Relaxed structures from a DFT study of interstitial Cu at the 90° Shockley partial in Ge (Fd-3m)

They can include metastable forms and reference structures, such as a clean host or a free molecule. Learned potentials proposed many of the starting structures, and made any amorphous part.

The defect in the dipole's cell (CuGe576, charge +1), relaxed in r2SCAN:
577
Lattice="19.6782 -19.7375 0.0104 21.9969 19.7375 -0.0297 0 0 16.0607" pbc="T T T"
Ge 20.506 -16.858 0.013
Ge 22.788 -16.021 0.011
Ge 15.739 -13.561 0.01
Ge 22.696 -13.564 0.007
Ge 18.058 -12.738 0.011
Ge 24.975 -12.7 0.004
Ge 11.012 -10.292 0.014
Ge 18.024 -10.271 0.007
Ge 24.947 -10.259 0.001
Ge 20.346 -9.455 0.005
Ge 20.374 -6.993 0.005
Ge 15.735 -6.161 0
Ge 22.7 -6.175 0.001
Ge 29.573 -6.215 0.014
Ge 8.614 -6.145 0.007
Ge 29.595 -3.769 0.026
Ge 15.836 -3.692 0
Ge 22.799 -3.714 0.001
Ge 3.83 -2.88 0.018
Ge 18.209 -2.882 -0.001
Ge 25.138 -2.908 -0.008
Ge 18.526 -0.43 0.007
Ge 1.129 0.413 0.029
Ge 35.528 2.835 0
Ge 7.675 2.914 -0.007
Ge 21.155 2.868 -0.001
Ge 14.36 3.016 0.014
Ge 30.638 3.592 0.035
Ge 23.501 3.702 -0.002
Ge 37.834 3.711 -0.008
Ge 16.663 3.761 0
Ge 30.657 6.097 0.013
Ge 16.723 6.197 0.003
Ge 23.612 6.163 -0.004
Ge 33.006 6.941 -0.012
Ge 19.028 7.003 -0.004
Ge 25.952 6.976 0
Ge 25.985 9.445 -0.004
Ge 12.16 9.45 -0.017
Ge 19.049 9.45 -0.001
Ge 14.459 10.247 0.02
Ge 21.352 10.278 -0.01
Ge 28.318 10.26 0.007
Ge 21.317 12.735 -0.012
Ge 28.292 12.738 -0.007
Ge 16.721 13.497 -0.017
Ge 23.621 13.562 -0.014
Ge 23.524 16.022 -0.015
Ge 18.897 16.829 -0.017
Ge 31.908 -3.005 0.139
Ge 3.495 -0.417 0.08
Ge 7.951 0.446 0.07
Ge 14.434 12.679 0.054
Ge 13.928 0.638 0.272
Ge 32.507 -0.674 0.723
Ge 11.608 0.645 1.302
Ge 34.861 -0.622 1.738
Ge 11.045 2.997 1.839
Ge 12.201 -6.084 1.941
Ge 12.235 -3.579 1.873
Ge 24.355 0.405 1.939
Ge 8.718 7.061 1.935
Ge 17.05 -16.852 2.02
Ge 19.344 -16.016 2.022
Ge 19.238 -13.559 2.016
Ge 26.126 -13.532 1.996
Ge 14.511 -12.793 2.017
Ge 21.541 -12.735 2.013
Ge 14.505 -10.296 2.008
Ge 21.504 -10.278 2.009
Ge 28.378 -10.255 1.98
Ge 16.844 -9.465 2.017
Ge 30.692 -9.504 2
Ge 9.842 -9.435 2.023
Ge 23.808 -9.446 2.01
Ge 30.684 -7.085 2.008
Ge 16.877 -6.985 2.02
Ge 23.833 -6.995 2.01
Ge 9.846 -6.926 2.01
Ge 19.223 -6.174 2.015
Ge 26.144 -6.181 2.004
Ge 5.035 -3.69 2.032
Ge 19.328 -3.707 2.018
Ge 26.233 -3.728 2.01
Ge 35.217 -3.026 2.002
Ge 21.678 -2.881 2.007
Ge 28.544 -2.924 2.045
Ge 7.357 -2.829 2.041
Ge 14.681 -2.819 1.985
Ge 28.816 -0.458 1.994
Ge 21.975 -0.427 1.985
Ge 17.495 0.42 2.036
Ge 39.368 0.421 1.984
Ge 4.266 2.883 2.012
Ge 17.721 2.877 2.012
Ge 24.663 2.86 1.989
Ge 34.183 3.536 2.002
Ge 27.054 3.65 1.994
Ge 20.043 3.703 2.008
Ge 6.511 3.764 1.978
Ge 13.274 3.893 1.995
Ge 27.132 6.133 1.995
Ge 34.166 6.058 1.992
Ge 20.148 6.16 2.004
Ge 13.301 6.298 2.008
Ge 29.495 6.924 2.036
Ge 15.611 7.029 2.011
Ge 22.467 6.992 2.002
Ge 29.511 9.429 2.012
Ge 15.614 9.456 2.022
Ge 22.501 9.454 2.001
Ge 17.905 10.275 2.006
Ge 24.822 10.279 2
Ge 17.868 12.718 2.005
Ge 24.797 12.746 1.998
Ge 20.154 13.55 1.997
Ge 27.117 13.579 2
Ge 20.054 16.001 1.989
Ge 22.331 16.844 1.99
Ge 22.017 19.306 1.999
Ge 32.971 -6.287 2.099
Ge 15.181 -0.388 2.083
Ge 4.669 0.432 2.086
Ge 31.726 2.764 2.113
Ge 32.946 -3.861 2.162
Ge 7.084 -0.358 2.195
Ge 31.118 0.355 2.461
Ge 11.743 -0.36 3.606
Ge 11.132 -2.767 3.908
Ge 38.19 -0.441 3.937
Ge 35.78 0.367 3.852
Ge 9.889 3.849 3.859
Ge 9.874 6.272 3.919
Ge 20.515 -16.853 4.029
Ge 22.794 -16.013 4.03
Ge 15.733 -13.581 4.019
Ge 22.692 -13.563 4.021
Ge 18.053 -12.751 4.021
Ge 24.98 -12.734 4.015
Ge 11.01 -10.301 4.026
Ge 18.024 -10.285 4.019
Ge 24.94 -10.291 4.013
Ge 20.346 -9.464 4.017
Ge 27.233 -9.475 3.996
Ge 13.338 -9.429 4.007
Ge 20.377 -7.002 4.017
Ge 27.234 -7.049 4.009
Ge 13.353 -6.924 3.983
Ge 29.543 -6.317 4.011
Ge 22.697 -6.173 4.015
Ge 8.684 -6.056 4.028
Ge 15.716 -6.133 4.025
Ge 29.568 -3.912 4.029
Ge 36.333 -3.775 4.042
Ge 15.791 -3.651 4.032
Ge 22.799 -3.715 4.012
Ge 8.671 -3.535 4.021
Ge 3.8 -2.889 4.029
Ge 18.186 -2.867 4.027
Ge 25.121 -2.892 4.01
Ge 3.475 -0.426 4.035
Ge 25.351 -0.435 3.99
Ge 1.148 0.422 4.009
Ge 20.88 0.413 4.029
Ge 27.66 0.39 3.965
Ge 28.17 2.819 4.039
Ge 35.496 2.834 3.984
Ge 14.296 2.903 3.978
Ge 21.168 2.868 4.01
Ge 7.623 3.013 4.012
Ge 16.609 3.706 4.015
Ge 23.516 3.696 4
Ge 37.819 3.689 3.989
Ge 16.701 6.159 4.016
Ge 23.624 6.164 4.002
Ge 33.003 6.927 4.01
Ge 19.01 6.979 4.01
Ge 25.967 6.981 4
Ge 12.162 7.065 4.012
Ge 19.039 9.43 4.008
Ge 12.154 9.484 4.019
Ge 26.004 9.461 4.001
Ge 14.467 10.238 4.037
Ge 21.341 10.266 4.009
Ge 28.342 10.295 4.01
Ge 21.308 12.724 4.006
Ge 28.339 12.792 4.002
Ge 16.72 13.519 4.021
Ge 23.609 13.551 4.003
Ge 23.504 16.008 3.997
Ge 18.901 16.844 3.994
Ge 18.506 -0.414 4.082
Ge 14.038 0.442 4.062
Ge 30.615 3.577 4.146
Ge 30.649 6.083 4.078
Ge 14.451 12.66 4.072
Ge 31.795 -3.013 4.187
Ge 8.049 0.624 4.298
Ge 31.24 -0.667 4.754
Ge 10.36 0.635 5.339
Ge 28.919 -0.654 5.763
Ge 39.355 0.41 5.948
Ge 10.923 2.976 5.868
Ge 17.022 -16.864 6.032
Ge 19.325 -16.03 6.035
Ge 19.227 -13.57 6.033
Ge 26.124 -13.516 6.037
Ge 14.558 -12.74 6.026
Ge 21.531 -12.747 6.031
Ge 14.53 -10.262 6.012
Ge 21.493 -10.29 6.028
Ge 28.386 -10.266 5.998
Ge 23.797 -9.465 6.02
Ge 30.685 -9.47 6.034
Ge 9.84 -9.443 6.034
Ge 16.864 -9.449 6.024
Ge 16.893 -6.98 6.02
Ge 23.815 -7.018 6.023
Ge 30.681 -7.049 6.043
Ge 9.846 -6.937 6.032
Ge 19.234 -6.171 6.023
Ge 26.121 -6.214 6.016
Ge 12.195 -6.092 6.008
Ge 26.178 -3.778 6.02
Ge 5.016 -3.712 6.026
Ge 19.342 -3.71 6.022
Ge 12.223 -3.589 5.983
Ge 28.479 -3.032 6.007
Ge 21.689 -2.878 6.021
Ge 35.171 -2.926 6.028
Ge 7.318 -2.825 6.018
Ge 34.9 -0.458 5.958
Ge 21.984 -0.426 6.033
Ge 24.315 0.423 6.014
Ge 4.271 2.896 6.026
Ge 17.708 2.87 6.025
Ge 24.636 2.875 6.019
Ge 13.234 3.736 5.995
Ge 20.04 3.694 6.016
Ge 27.007 3.691 6.02
Ge 34.32 3.67 6.027
Ge 6.522 3.788 6.04
Ge 34.235 6.145 6.013
Ge 13.269 6.181 6.003
Ge 20.145 6.155 6.017
Ge 27.112 6.16 6.019
Ge 8.734 7.039 5.954
Ge 15.576 6.982 6.024
Ge 22.469 6.98 6.012
Ge 29.466 6.966 6.048
Ge 15.597 9.422 6.039
Ge 22.501 9.443 6.013
Ge 29.5 9.454 6.026
Ge 17.897 10.242 6.016
Ge 24.822 10.264 6.011
Ge 17.872 12.685 6.013
Ge 24.79 12.731 6.007
Ge 20.15 13.551 6.011
Ge 27.108 13.56 6.008
Ge 20.058 16.009 6.007
Ge 22.34 16.849 6.005
Ge 22.041 19.315 5.982
Ge 32.98 -6.278 6.085
Ge 32.958 -3.857 6.139
Ge 14.636 -2.817 6.065
Ge 6.803 -0.388 6.128
Ge 4.499 0.429 6.067
Ge 17.327 0.425 6.093
Ge 31.998 2.802 6.134
Ge 14.9 -0.35 6.2
Ge 32.628 0.392 6.435
Ge 10.23 -0.393 7.619
Ge 27.933 0.349 7.848
Ge 10.853 -2.805 7.914
Ge 36.042 0.38 7.933
Ge 9.892 3.835 7.909
Ge 20.507 -16.858 8.044
Ge 22.788 -16.021 8.042
Ge 15.739 -13.564 8.04
Ge 22.697 -13.564 8.038
Ge 18.057 -12.738 8.042
Ge 24.976 -12.699 8.035
Ge 11.011 -10.293 8.044
Ge 18.024 -10.271 8.038
Ge 24.948 -10.257 8.031
Ge 13.348 -9.454 8.022
Ge 20.346 -9.454 8.035
Ge 27.25 -9.442 8.006
Ge 13.38 -6.966 7.999
Ge 20.375 -6.992 8.036
Ge 27.27 -7.002 8.022
Ge 15.735 -6.161 8.03
Ge 22.7 -6.169 8.031
Ge 29.576 -6.201 8.044
Ge 8.614 -6.145 8.037
Ge 36.329 -3.803 8.006
Ge 8.529 -3.669 8.026
Ge 15.836 -3.692 8.031
Ge 22.803 -3.708 8.032
Ge 3.828 -2.88 8.049
Ge 18.208 -2.882 8.03
Ge 25.134 -2.883 8.023
Ge 18.526 -0.43 8.039
Ge 25.514 -0.438 7.955
Ge 38.344 -0.44 7.988
Ge 20.86 0.415 8.02
Ge 28.212 2.816 7.982
Ge 35.532 2.82 8.032
Ge 7.674 2.913 8.023
Ge 21.154 2.867 8.03
Ge 14.361 3.015 8.044
Ge 23.5 3.701 8.028
Ge 37.833 3.707 8.025
Ge 16.664 3.76 8.031
Ge 30.653 6.095 8.038
Ge 16.724 6.197 8.033
Ge 23.611 6.162 8.027
Ge 9.867 6.256 7.962
Ge 33.002 6.939 8.016
Ge 12.166 7.028 8.005
Ge 19.029 7.002 8.026
Ge 25.951 6.976 8.028
Ge 12.162 9.448 8.011
Ge 25.984 9.445 8.025
Ge 19.049 9.45 8.028
Ge 14.462 10.242 8.048
Ge 21.352 10.278 8.02
Ge 28.317 10.261 8.036
Ge 21.316 12.735 8.019
Ge 28.291 12.739 8.023
Ge 16.723 13.5 8.011
Ge 23.62 13.562 8.017
Ge 23.522 16.022 8.015
Ge 18.898 16.831 8.012
Ge 29.611 -3.755 8.051
Ge 3.493 -0.417 8.112
Ge 1.126 0.412 8.064
Ge 7.951 0.445 8.101
Ge 30.622 3.594 8.058
Ge 14.439 12.672 8.079
Ge 31.921 -2.993 8.174
Ge 13.93 0.638 8.303
Ge 32.495 -0.654 8.693
Ge 11.609 0.644 9.332
Ge 34.791 -0.639 9.756
Ge 12.236 -3.579 9.903
Ge 11.046 2.996 9.869
Ge 19.237 -13.56 10.046
Ge 26.126 -13.533 10.026
Ge 14.509 -12.794 10.046
Ge 21.54 -12.736 10.043
Ge 14.505 -10.297 10.038
Ge 21.504 -10.278 10.039
Ge 28.378 -10.258 10.008
Ge 16.844 -9.465 10.047
Ge 30.692 -9.508 10.027
Ge 23.808 -9.445 10.04
Ge 30.687 -7.091 10.03
Ge 16.877 -6.985 10.05
Ge 23.834 -6.994 10.038
Ge 9.846 -6.925 10.04
Ge 19.222 -6.174 10.045
Ge 26.145 -6.177 10.029
Ge 12.201 -6.083 9.971
Ge 19.327 -3.706 10.049
Ge 26.237 -3.723 10.03
Ge 35.227 -3.027 10.033
Ge 21.676 -2.879 10.036
Ge 14.681 -2.818 10.016
Ge 28.802 -0.452 9.978
Ge 21.972 -0.425 10.021
Ge 24.346 0.405 9.967
Ge 39.361 0.417 10.022
Ge 4.266 2.882 10.043
Ge 17.722 2.878 10.044
Ge 24.66 2.859 10.022
Ge 34.18 3.536 10.025
Ge 20.043 3.702 10.039
Ge 27.052 3.651 10.012
Ge 6.511 3.763 10.008
Ge 13.275 3.893 10.025
Ge 27.131 6.132 10.023
Ge 34.164 6.057 10.019
Ge 20.148 6.16 10.035
Ge 13.301 6.298 10.038
Ge 15.611 7.028 10.042
Ge 22.467 6.992 10.033
Ge 8.718 7.059 9.964
Ge 29.51 9.431 10.04
Ge 22.501 9.454 10.032
Ge 17.906 10.274 10.036
Ge 24.822 10.279 10.03
Ge 17.868 12.718 10.034
Ge 24.796 12.745 10.028
Ge 20.153 13.551 10.028
Ge 27.116 13.578 10.031
Ge 20.052 16.002 10.02
Ge 22.33 16.844 10.022
Ge 22.012 19.305 10.035
Ge 17.049 -16.856 10.051
Ge 19.343 -16.017 10.053
Ge 9.841 -9.434 10.052
Ge 32.975 -6.302 10.122
Ge 5.034 -3.691 10.062
Ge 28.548 -2.917 10.066
Ge 7.356 -2.829 10.071
Ge 15.182 -0.388 10.115
Ge 4.669 0.431 10.117
Ge 17.497 0.421 10.069
Ge 31.718 2.777 10.128
Ge 29.492 6.927 10.061
Ge 15.614 9.455 10.053
Ge 32.969 -3.883 10.167
Ge 7.084 -0.359 10.225
Ge 31.094 0.373 10.379
Ge 11.744 -0.36 11.636
Ge 11.132 -2.767 11.938
Ge 35.737 0.348 11.866
Ge 9.889 3.848 11.889
Ge 9.874 6.271 11.948
Ge 15.729 -13.585 12.048
Ge 24.98 -12.735 12.044
Ge 18.023 -10.286 12.049
Ge 24.939 -10.292 12.042
Ge 20.345 -9.465 12.047
Ge 27.233 -9.478 12.023
Ge 13.339 -9.427 12.036
Ge 27.234 -7.051 12.033
Ge 20.377 -7.003 12.046
Ge 13.354 -6.923 12.013
Ge 29.546 -6.329 12.033
Ge 22.698 -6.173 12.044
Ge 29.577 -3.924 12.039
Ge 22.8 -3.715 12.039
Ge 25.123 -2.892 12.031
Ge 25.357 -0.435 12.014
Ge 38.163 -0.444 11.973
Ge 1.148 0.422 12.04
Ge 27.663 0.417 11.951
Ge 35.488 2.823 12.007
Ge 14.296 2.904 12.01
Ge 21.169 2.869 12.043
Ge 7.623 3.012 12.042
Ge 16.608 3.707 12.046
Ge 23.517 3.697 12.031
Ge 37.812 3.683 12.017
Ge 16.7 6.16 12.048
Ge 23.624 6.165 12.035
Ge 33.003 6.93 12.036
Ge 19.01 6.979 12.041
Ge 25.968 6.981 12.029
Ge 12.162 7.064 12.042
Ge 19.038 9.431 12.039
Ge 12.155 9.482 12.048
Ge 26.004 9.461 12.032
Ge 21.341 10.267 12.04
Ge 28.342 10.295 12.04
Ge 21.307 12.724 12.036
Ge 28.34 12.791 12.033
Ge 23.609 13.55 12.034
Ge 23.504 16.007 12.028
Ge 18.901 16.844 12.028
Ge 20.515 -16.854 12.06
Ge 22.794 -16.014 12.06
Ge 22.692 -13.564 12.051
Ge 18.05 -12.754 12.051
Ge 11.01 -10.298 12.055
Ge 8.684 -6.056 12.059
Ge 15.717 -6.132 12.055
Ge 36.336 -3.781 12.068
Ge 15.791 -3.651 12.063
Ge 8.671 -3.535 12.052
Ge 3.8 -2.89 12.06
Ge 18.186 -2.866 12.058
Ge 3.475 -0.427 12.066
Ge 18.507 -0.414 12.116
Ge 14.038 0.443 12.092
Ge 20.881 0.413 12.064
Ge 28.171 2.839 12.064
Ge 30.648 6.093 12.103
Ge 14.468 10.236 12.068
Ge 14.451 12.657 12.101
Ge 16.72 13.515 12.052
Ge 31.815 -3.044 12.185
Ge 30.612 3.591 12.162
Ge 8.05 0.624 12.329
Ge 31.275 -0.68 12.64
Ge 10.361 0.635 13.37
Ge 28.945 -0.707 13.685
Ge 10.923 2.977 13.898
Ge 14.53 -10.261 14.042
Ge 28.385 -10.267 14.027
Ge 23.796 -9.468 14.049
Ge 26.121 -6.224 14.041
Ge 12.195 -6.092 14.038
Ge 26.173 -3.79 14.039
Ge 12.223 -3.589 14.013
Ge 28.481 -3.068 14.025
Ge 21.691 -2.879 14.049
Ge 7.318 -2.825 14.048
Ge 34.88 -0.475 14.001
Ge 24.331 0.423 14.04
Ge 39.348 0.408 13.97
Ge 13.234 3.737 14.026
Ge 20.039 3.695 14.047
Ge 27.009 3.696 14.05
Ge 34.323 3.676 14.048
Ge 13.269 6.182 14.034
Ge 20.145 6.157 14.048
Ge 34.234 6.151 14.041
Ge 8.734 7.039 13.984
Ge 22.469 6.981 14.043
Ge 22.501 9.444 14.044
Ge 17.897 10.241 14.048
Ge 24.822 10.264 14.042
Ge 17.871 12.684 14.044
Ge 24.791 12.731 14.038
Ge 20.149 13.551 14.042
Ge 27.109 13.559 14.039
Ge 20.059 16.009 14.037
Ge 22.34 16.848 14.037
Ge 22.038 19.314 14.012
Ge 17.02 -16.865 14.06
Ge 19.323 -16.031 14.064
Ge 19.225 -13.571 14.062
Ge 26.124 -13.516 14.067
Ge 14.559 -12.739 14.055
Ge 21.53 -12.748 14.06
Ge 21.492 -10.292 14.058
Ge 30.685 -9.473 14.064
Ge 9.841 -9.442 14.065
Ge 16.864 -9.449 14.054
Ge 30.679 -7.053 14.07
Ge 16.893 -6.979 14.05
Ge 23.814 -7.021 14.051
Ge 9.846 -6.937 14.062
Ge 32.977 -6.282 14.115
Ge 19.235 -6.171 14.052
Ge 5.017 -3.713 14.056
Ge 19.343 -3.71 14.052
Ge 35.171 -2.939 14.059
Ge 14.636 -2.817 14.096
Ge 21.993 -0.428 14.066
Ge 4.501 0.429 14.096
Ge 17.325 0.426 14.124
Ge 31.993 2.828 14.146
Ge 4.272 2.896 14.056
Ge 17.708 2.87 14.056
Ge 24.64 2.877 14.052
Ge 6.522 3.787 14.071
Ge 27.114 6.165 14.05
Ge 15.575 6.984 14.057
Ge 29.469 6.966 14.08
Ge 15.596 9.424 14.073
Ge 29.501 9.454 14.057
Ge 32.953 -3.859 14.161
Ge 6.804 -0.388 14.158
Ge 14.898 -0.35 14.232
Ge 32.572 0.406 14.415
Ge 10.23 -0.393 15.649
Cu 30.375 -0.251 15.595
Ge 10.853 -2.805 15.945
Ge 27.945 0.372 15.907
Ge 36.042 0.401 15.942
Ge 9.891 3.836 15.94
Ge 27.249 -9.445 16.036
Ge 13.38 -6.966 16.029
Ge 36.326 -3.806 16.04
Ge 25.511 -0.468 15.984
Ge 38.344 -0.442 16.015
Ge 20.862 0.415 16.048
Ge 28.223 2.84 16.017
Ge 9.867 6.258 15.993
Ge 12.165 7.03 16.037
Ge 13.349 -9.454 16.052
Ge 27.264 -7.006 16.053
Ge 8.53 -3.669 16.056
